Relaxed structures from a DFT study of Mo(CH3C(CH2)(CH3)N)((CH3)3CN)(N(CH3)2)2 adsorbed on Si-terminated Mo3Si(110)

They can include metastable forms and reference structures, such as a clean host or a free molecule. Learned potentials proposed many of the starting structures, and made any amorphous part.

A slab (C12H29Mo73N4Si36), relaxed in rev-vdW-DF2 with the first 48 atoms held:
154
Lattice="14.6733 0 0 -4.8911 13.8341 0 0 0 27.5" pbc="T T F"
Si 7.337 0 6
Si 3.261 1.153 6
Si -0.815 2.306 6
Si 9.782 3.459 6
Si 5.706 4.611 6
Si 1.63 5.764 6
Si -2.446 6.917 6
Si 8.152 8.07 6
Si 4.076 9.223 6
Si 0 10.376 6
Si -4.076 11.528 6
Si 6.522 12.681 6
Mo 0.815 0.288 6.865
Mo 9.782 0.865 6.865
Mo 7.337 2.594 6.865
Mo 1.63 3.17 6.865
Mo -0.815 4.9 6.865
Mo 8.152 5.476 6.865
Mo 5.706 7.205 6.865
Mo 0 7.782 6.865
Mo -2.446 9.511 6.865
Mo 6.521 10.087 6.865
Mo 4.076 11.817 6.865
Mo -1.63 12.393 6.865
Mo 5.299 0.576 7.729
Mo 12.635 0.576 7.729
Mo 4.484 2.882 7.729
Mo 11.82 2.882 7.729
Mo 3.668 5.188 7.729
Mo 11.005 5.188 7.729
Mo 2.853 7.493 7.729
Mo 10.19 7.493 7.729
Mo 2.038 9.799 7.729
Mo 9.375 9.799 7.729
Mo 1.223 12.105 7.729
Mo 8.559 12.105 7.729
Mo 8.152 0.288 8.594
Mo 2.446 0.865 8.594
Mo 0 2.594 8.594
Mo 8.967 3.17 8.594
Mo 6.522 4.9 8.594
Mo 0.815 5.476 8.594
Mo -1.63 7.205 8.594
Mo 7.337 7.782 8.594
Mo 4.891 9.511 8.594
Mo -0.815 10.087 8.594
Mo -3.261 11.817 8.594
Mo 5.706 12.393 8.594
Si 10.577 1.149 9.434
Si 6.531 2.309 9.432
Si 2.433 3.452 9.428
Si -1.629 4.62 9.437
Si 4.913 6.921 9.439
Si 0.805 8.067 9.421
Si -3.254 9.217 9.439
Si 7.323 10.357 9.441
Si 3.272 11.537 9.429
Si -0.834 12.675 9.438
Si -4.871 13.829 9.436
Si 8.964 5.768 9.453
Mo 4.17 1.476 10.322
Mo 12.96 1.972 10.291
Mo 10.661 3.792 10.349
Mo 4.795 4.288 10.306
Mo 2.549 6.092 10.316
Mo 11.325 6.614 10.346
Mo 3.161 8.901 10.313
Mo 0.91 10.701 10.313
Mo 9.693 11.178 10.303
Mo 7.44 12.99 10.306
Mo 1.527 13.514 10.319
Mo 9.042 8.351 10.359
Mo 8.54 1.728 11.15
Mo 0.425 4.03 11.146
Mo -0.373 6.347 11.125
Mo -1.209 8.654 11.144
Mo 1.232 1.727 11.157
Mo 7.731 4.03 11.162
Mo 6.941 6.351 11.185
Mo 6.099 8.65 11.153
Mo -2.048 10.949 11.17
Mo 5.286 10.957 11.152
Mo -2.855 13.256 11.163
Mo 4.471 13.258 11.152
Mo 11.348 1.413 12.045
Mo 12.365 4.354 11.993
Mo 5.774 2.048 12.116
Mo 3.186 3.721 12.107
Mo 4.139 6.664 12.109
Mo 1.55 8.334 12.105
Mo 8.042 10.661 12.079
Mo 2.512 11.276 12.111
Mo -0.073 12.951 12.115
Mo 9.057 13.564 12.094
Mo 9.637 5.965 12.234
Mo 10.687 8.914 12.177
Si 3.34 1.182 12.694
Si 13.773 2.269 12.669
Si 5.602 4.588 12.666
Si 1.708 5.787 12.683
Si -2.392 6.96 12.738
Si 3.974 9.216 12.67
Si 0.08 10.419 12.675
Si 10.502 11.482 12.676
Si 6.591 12.745 12.659
Si 2.362 13.812 12.691
Si 9.777 3.421 12.797
Si 8.11 8.131 12.843
N 9.806 5.872 14.267
H 7.361 4.571 14.408
H 5.612 8.044 14.433
H 6.601 10.47 14.362
N -2.109 6.891 14.541
Mo 10.165 7.74 14.535
H 12.244 4.797 14.648
H -0.703 5.288 14.63
H -0.123 7.675 14.6
N 8.258 8.331 14.6
C 9.752 3.43 14.721
H -1.432 8.888 14.756
C -1.71 5.555 15.005
C -1.127 7.871 15.03
H 9.056 2.663 15.098
H 10.761 3.153 15.071
C 9.35 4.824 15.239
H 10.289 10.715 15.224
C 7.825 4.899 15.348
C 7.055 10.323 15.359
H 8.004 10.878 15.402
H 7.51 5.929 15.545
C 5.94 8.088 15.482
C 7.286 8.823 15.604
H 5.995 7.059 15.861
N 10.824 8.844 16.049
H -1.682 5.518 16.108
H -1.042 7.798 16.125
H 5.167 8.619 16.059
C 10.816 10.298 16.091
H -2.824 10.698 16.089
H 6.361 10.753 16.1
H 7.468 4.247 16.16
H 11.025 5.037 16.639
C 9.929 5.068 16.638
H 9.595 6.038 17.038
C 7.802 8.627 17.036
H 10.321 10.666 17.013
H 11.535 7.224 17.207
H 8.061 7.574 17.22
H 8.68 9.248 17.241
H 9.568 4.285 17.321
C 11.341 8.3 17.291
H -2.391 8.805 17.581
H 7.008 8.909 17.745
H 10.621 8.455 18.12

A slab (C12H29Mo73N4Si36), relaxed in rev-vdW-DF2 with the first 48 atoms held:
154
Lattice="14.6733 0 0 -4.8911 13.8341 0 0 0 27.5" pbc="T T F"
Si 7.337 0 6
Si 3.261 1.153 6
Si -0.815 2.306 6
Si 9.782 3.459 6
Si 5.706 4.611 6
Si 1.63 5.764 6
Si -2.446 6.917 6
Si 8.152 8.07 6
Si 4.076 9.223 6
Si 0 10.376 6
Si -4.076 11.528 6
Si 6.522 12.681 6
Mo 0.815 0.288 6.865
Mo 9.782 0.865 6.865
Mo 7.337 2.594 6.865
Mo 1.63 3.17 6.865
Mo -0.815 4.9 6.865
Mo 8.152 5.476 6.865
Mo 5.706 7.205 6.865
Mo 0 7.782 6.865
Mo -2.446 9.511 6.865
Mo 6.521 10.087 6.865
Mo 4.076 11.817 6.865
Mo -1.63 12.393 6.865
Mo 5.299 0.576 7.729
Mo 12.635 0.576 7.729
Mo 4.484 2.882 7.729
Mo 11.82 2.882 7.729
Mo 3.668 5.188 7.729
Mo 11.005 5.188 7.729
Mo 2.853 7.493 7.729
Mo 10.19 7.493 7.729
Mo 2.038 9.799 7.729
Mo 9.375 9.799 7.729
Mo 1.223 12.105 7.729
Mo 8.559 12.105 7.729
Mo 8.152 0.288 8.594
Mo 2.446 0.865 8.594
Mo 0 2.594 8.594
Mo 8.967 3.17 8.594
Mo 6.522 4.9 8.594
Mo 0.815 5.476 8.594
Mo -1.63 7.205 8.594
Mo 7.337 7.782 8.594
Mo 4.891 9.511 8.594
Mo -0.815 10.087 8.594
Mo -3.261 11.817 8.594
Mo 5.706 12.393 8.594
Si 10.583 1.139 9.435
Si 6.532 2.309 9.43
Si 2.431 3.455 9.432
Si -1.612 4.621 9.435
Si 8.958 5.773 9.434
Si 4.904 6.92 9.429
Si 0.803 8.066 9.431
Si 7.325 10.366 9.441
Si 3.28 11.536 9.434
Si -0.828 12.675 9.435
Si -4.873 13.831 9.44
Si -3.256 9.221 9.462
Mo 4.173 1.476 10.32
Mo 12.952 1.969 10.313
Mo 10.691 3.762 10.289
Mo 4.787 4.291 10.317
Mo 2.541 6.092 10.324
Mo 11.335 6.624 10.348
Mo 9.057 8.414 10.335
Mo 3.166 8.899 10.316
Mo 0.916 10.699 10.306
Mo 9.716 11.184 10.324
Mo 7.434 12.992 10.301
Mo 1.533 13.512 10.32
Mo 7.733 4.026 11.148
Mo 6.909 6.34 11.149
Mo -2.84 13.267 11.143
Mo 1.229 1.738 11.156
Mo 8.55 1.726 11.156
Mo 0.417 4.04 11.155
Mo -0.395 6.348 11.155
Mo -1.203 8.644 11.173
Mo 6.107 8.643 11.151
Mo -2.033 10.949 11.17
Mo 5.303 10.951 11.166
Mo 4.483 13.258 11.159
Mo 12.29 4.33 12.039
Mo 9.639 6.01 11.986
Mo 11.315 1.397 12.094
Mo 5.776 2.042 12.112
Mo 3.188 3.725 12.112
Mo 4.149 6.66 12.113
Mo 1.56 8.337 12.116
Mo 8.097 10.628 12.149
Mo 2.52 11.272 12.11
Mo -0.069 12.952 12.112
Mo 9.035 13.61 12.077
Mo 10.793 8.962 12.282
Si 3.333 1.184 12.691
Si 13.767 2.302 12.671
Si 9.863 3.495 12.671
Si 5.628 4.582 12.685
Si 1.709 5.796 12.694
Si 3.986 9.201 12.678
Si 0.101 10.423 12.667
Si 10.576 11.542 12.718
Si 6.601 12.694 12.688
Si 2.368 13.807 12.691
Si 12.226 6.878 12.796
Si 8.163 8.1 12.752
N 10.885 8.857 14.415
H 8.843 13.111 14.369
H 0.652 0.165 14.535
H -1.091 9.148 14.497
N -4.097 11.874 14.53
N 7.949 8.08 14.584
H 6.285 9.398 14.593
C 12.153 6.746 14.714
H 5.867 7.658 14.733
Mo 9.337 9.937 14.655
H -2.132 11.161 14.748
C 9.848 13.114 14.847
H 11.357 6.02 14.946
H 9.324 6.496 14.881
H 7.604 6.018 14.95
C 6.59 8.44 15.034
H -2.313 12.907 15.018
H -1.585 6.342 15.133
C 8.327 6.809 15.223
C -2.784 11.92 15.187
C -2.839 8.123 15.326
C -1.505 8.876 15.478
H 9.65 13.191 15.928
H -0.78 8.213 15.972
H 6.583 8.533 16.129
H -1.614 9.774 16.096
H 8.333 6.92 16.32
N 8.742 10.377 16.269
H -2.887 11.752 16.271
H 10.334 7.368 16.74
C 11.243 7.978 16.736
H 6.232 11.174 16.847
H 7.29 12.601 16.783
H 11.001 8.967 17.151
H 11.984 7.495 17.39
C 7.03 11.713 17.378
C 8.26 10.806 17.559
H 9.667 12.479 17.765
H 7.041 9.028 17.971
C 9.38 11.566 18.301
C 7.889 9.572 18.407
H 10.271 10.93 18.408
H 6.641 12.046 18.353
H 8.744 8.886 18.483
H 9.035 11.854 19.305
H 7.602 9.889 19.421

A slab (C12H29Mo73N4Si36), relaxed in rev-vdW-DF2 with the first 48 atoms held:
154
Lattice="14.6733 0 0 -4.8911 13.8341 0 0 0 27.5" pbc="T T F"
Si 7.337 0 6
Si 3.261 1.153 6
Si -0.815 2.306 6
Si 9.782 3.459 6
Si 5.706 4.611 6
Si 1.63 5.764 6
Si -2.446 6.917 6
Si 8.152 8.07 6
Si 4.076 9.223 6
Si 0 10.376 6
Si -4.076 11.528 6
Si 6.522 12.681 6
Mo 0.815 0.288 6.865
Mo 9.782 0.865 6.865
Mo 7.337 2.594 6.865
Mo 1.63 3.17 6.865
Mo -0.815 4.9 6.865
Mo 8.152 5.476 6.865
Mo 5.706 7.205 6.865
Mo 0 7.782 6.865
Mo -2.446 9.511 6.865
Mo 6.521 10.087 6.865
Mo 4.076 11.817 6.865
Mo -1.63 12.393 6.865
Mo 5.299 0.576 7.729
Mo 12.635 0.576 7.729
Mo 4.484 2.882 7.729
Mo 11.82 2.882 7.729
Mo 3.668 5.188 7.729
Mo 11.005 5.188 7.729
Mo 2.853 7.493 7.729
Mo 10.19 7.493 7.729
Mo 2.038 9.799 7.729
Mo 9.375 9.799 7.729
Mo 1.223 12.105 7.729
Mo 8.559 12.105 7.729
Mo 8.152 0.288 8.594
Mo 2.446 0.865 8.594
Mo 0 2.594 8.594
Mo 8.967 3.17 8.594
Mo 6.522 4.9 8.594
Mo 0.815 5.476 8.594
Mo -1.63 7.205 8.594
Mo 7.337 7.782 8.594
Mo 4.891 9.511 8.594
Mo -0.815 10.087 8.594
Mo -3.261 11.817 8.594
Mo 5.706 12.393 8.594
Si 0.012 0.003 9.432
Si 10.579 1.149 9.431
Si 6.537 2.313 9.436
Si 2.436 3.468 9.448
Si -1.619 4.614 9.427
Si 8.959 5.762 9.42
Si 0.804 8.055 9.441
Si -3.243 9.23 9.436
Si 7.324 10.37 9.434
Si 3.28 11.523 9.437
Si -0.828 12.669 9.437
Si 4.879 6.915 9.453
Mo 4.166 1.469 10.297
Mo 12.936 1.985 10.309
Mo 10.695 3.787 10.32
Mo 11.315 6.596 10.31
Mo 9.066 8.397 10.312
Mo 3.196 8.871 10.325
Mo 0.919 10.675 10.298
Mo 9.685 11.205 10.321
Mo 7.434 13.004 10.318
Mo 1.537 13.5 10.309
Mo 4.811 4.323 10.353
Mo 2.504 6.086 10.392
Mo 0.378 4.019 11.145
Mo 7.773 4.042 11.128
Mo -0.427 6.335 11.148
Mo 6.951 6.345 11.13
Mo 5.309 10.962 11.142
Mo 1.216 1.719 11.152
Mo 8.566 1.73 11.157
Mo -1.213 8.65 11.17
Mo 6.113 8.646 11.16
Mo -2.038 10.952 11.161
Mo -2.859 13.252 11.158
Mo 4.487 13.263 11.153
Mo 3.161 3.707 12.035
Mo 11.332 1.416 12.108
Mo 5.767 2.053 12.059
Mo 12.293 4.354 12.112
Mo 9.706 6.03 12.109
Mo 10.66 8.966 12.115
Mo 8.078 10.64 12.109
Mo 2.529 11.296 12.074
Mo -0.085 12.931 12.096
Mo 9.037 13.564 12.111
Mo 4.262 6.657 12.244
Mo 1.585 8.289 12.177
Si 3.346 1.182 12.674
Si 13.764 2.258 12.666
Si 9.858 3.49 12.692
Si 12.129 6.91 12.663
Si 8.228 8.096 12.676
Si 4.058 9.234 12.737
Si 0.1 10.399 12.673
Si 10.521 11.5 12.693
Si 6.594 12.712 12.688
Si 2.35 13.829 12.671
Si 5.793 4.585 12.786
Si 1.464 5.708 12.856
N 4.205 6.532 14.275
H -1.255 4.99 14.41
H 0.779 3.352 14.49
H 6.927 5.856 14.549
Mo 2.562 7.548 14.507
N 4.139 9.489 14.543
H 2.537 10.892 14.504
H 4.2 11.626 14.545
H 3.567 3.943 14.61
C 6.161 5.065 14.604
N 1.352 5.952 14.603
H 5.942 8.428 14.799
H 6.125 10.204 14.816
C 3.568 10.794 14.911
H -0.199 8.627 15.051
C 5.477 9.363 15.134
H 6.574 4.227 15.188
C 4.871 5.586 15.238
H -1.16 6.551 15.267
C -0.948 5.475 15.354
C 0.759 3.688 15.537
C 3.961 4.397 15.538
C 0.545 5.215 15.618
C 0.314 9.001 15.947
H 0.262 10.109 15.934
H -0.077 3.178 16.041
H 1.686 3.357 16.017
N 1.696 8.551 15.988
H 3.478 10.893 16.005
H 4.523 3.616 16.073
H 3.112 4.706 16.149
H -1.563 5.054 16.164
H 5.414 9.372 16.236
H 5.933 7.072 16.453
C 5.181 6.284 16.572
H -0.244 8.657 16.842
C 0.848 5.689 17.049
H 4.269 6.718 17.011
H 0.455 6.696 17.228
H 3.412 8.706 17.205
C 2.33 8.893 17.244
H 5.576 5.543 17.284
H 1.925 5.697 17.269
H 2.168 9.958 17.498
H 0.362 5.004 17.762
H 1.909 8.295 18.077
